Relaxed structures: Pm-3m LaB6(111) on R-3 NaBiO3(0001)

1 cell of LaB6(111) on 1 of NaBiO3(0001), with [01-1] along [1-210]; the film is strained by −4.9% and −4.9% in the plane and +4.0% along its normal. The learned potential PET-MAD placed the film on the substrate, for up to three pairs of terminations. DFT then relaxed up to 6 Å on each side of the interface, with the rest of the substrate held and the rest of the film rigid, and the same atoms of each slab alone.

The interface (30 B, 8 Bi, 5 La, 8 Na and 24 O atoms), relaxed in r2SCAN+rVV10:
75
Lattice="5.579 0 0 -2.7895 4.8316 0 0 0 46.08" pbc="T T F"
Na 2.788 4.829 6.621
O 3.466 0.036 7.348
O 1.089 1.809 7.349
O 3.814 2.981 7.349
Bi 0.001 3.22 8.444
Bi 2.79 1.61 8.614
O -1.004 1.847 9.719
O 1.691 3.036 9.719
O -0.684 4.776 9.72
Na 2.788 4.83 10.737
Na 0 3.221 11.609
O 3.917 0.163 12.601
O 0.973 1.358 12.601
O 3.479 3.31 12.601
Bi 2.789 1.61 13.612
Bi 0 0 13.962
O 1.817 0.253 14.973
O 4.452 1.447 14.973
O 2.1 3.132 14.973
Na 0 3.221 15.965
Na 2.789 1.61 16.819
O 0.69 1.7 17.812
O -1.662 3.384 17.812
O 0.973 4.579 17.812
Bi 0 0 18.822
Bi 0 3.221 19.173
O -0.69 1.521 20.183
O 1.817 3.474 20.183
O -1.128 4.668 20.183
Na 2.772 1.624 20.957
Na -2.728 4.752 21.884
O 3.551 2.647 22.84
Bi -0.032 3.218 23.215
O 0.988 1.341 23.404
Bi 2.726 2.04 24.715
O 3.469 0.114 24.835
O -0.696 2.713 25.227
Na 0.03 0.547 25.419
O 1.827 1.132 26.988
La 0.053 3.876 27.027
O 2.305 4.292 27.375
B 1.33 1.474 28.22
B 2.797 4.606 28.605
B -0.165 1.501 28.758
B 2.34 1.837 29.561
B 4.09 1.92 29.602
B 3.147 3.379 29.669
B 3.156 1.31 31.01
B 2.279 2.793 31.04
B -1.583 2.821 31.08
La 0.364 0.685 31.608
B 3.161 0.08 32.117
B 1.213 3.41 32.133
B -0.505 3.429 32.16
B 0.364 2.934 33.579
B -0.486 4.438 33.573
B 1.241 4.42 33.564
La 3.162 2.321 34.129
B 1.23 0.238 34.643
B 5.113 0.202 34.646
B 0.354 1.688 34.645
B -0.486 1.198 36.092
B 1.226 1.207 36.094
B -2.413 4.552 36.093
La 0.376 3.933 36.653
B 2.31 1.831 37.145
B 4.011 1.826 37.142
B 3.164 3.3 37.144
B 3.163 1.351 38.614
B -1.576 2.803 38.612
B 2.329 2.803 38.618
La 0.373 0.707 39.041
B 3.163 0.015 39.493
B -0.417 3.471 39.485
B 1.168 3.476 39.489

The strained slab of Pm-3m LaB6(111) alone (30 B and 5 La atoms), relaxed in r2SCAN+rVV10:
35
Lattice="5.579 0 0 -2.7895 4.8316 0 0 0 24" pbc="T T F"
B -0.426 1.215 6.559
B 1.167 1.214 6.552
B -2.42 4.667 6.552
La 0.367 3.977 7.061
B 2.305 1.874 7.485
B 4.014 1.873 7.494
B 3.157 3.351 7.485
B 3.156 1.371 8.94
B -1.562 2.869 8.94
B 2.292 2.863 8.941
La 0.365 0.758 9.479
B 3.158 0.146 10.032
B -0.502 3.482 10.031
B 1.231 3.475 10.032
B 0.359 2.981 11.461
B -0.493 4.483 11.461
B 1.233 4.47 11.461
La 3.156 2.368 12.016
B 5.107 0.249 12.533
B 1.224 0.285 12.529
B 0.349 1.735 12.532
B -0.492 1.245 13.978
B 1.22 1.254 13.98
B -2.418 4.599 13.979
La 0.37 3.98 14.539
B 2.304 1.878 15.032
B 4.005 1.873 15.029
B 3.159 3.347 15.03
B 3.157 1.399 16.501
B -1.582 2.85 16.499
B 2.323 2.85 16.504
La 0.368 0.754 16.927
B 3.158 0.062 17.379
B -0.422 3.518 17.372
B 1.163 3.523 17.375
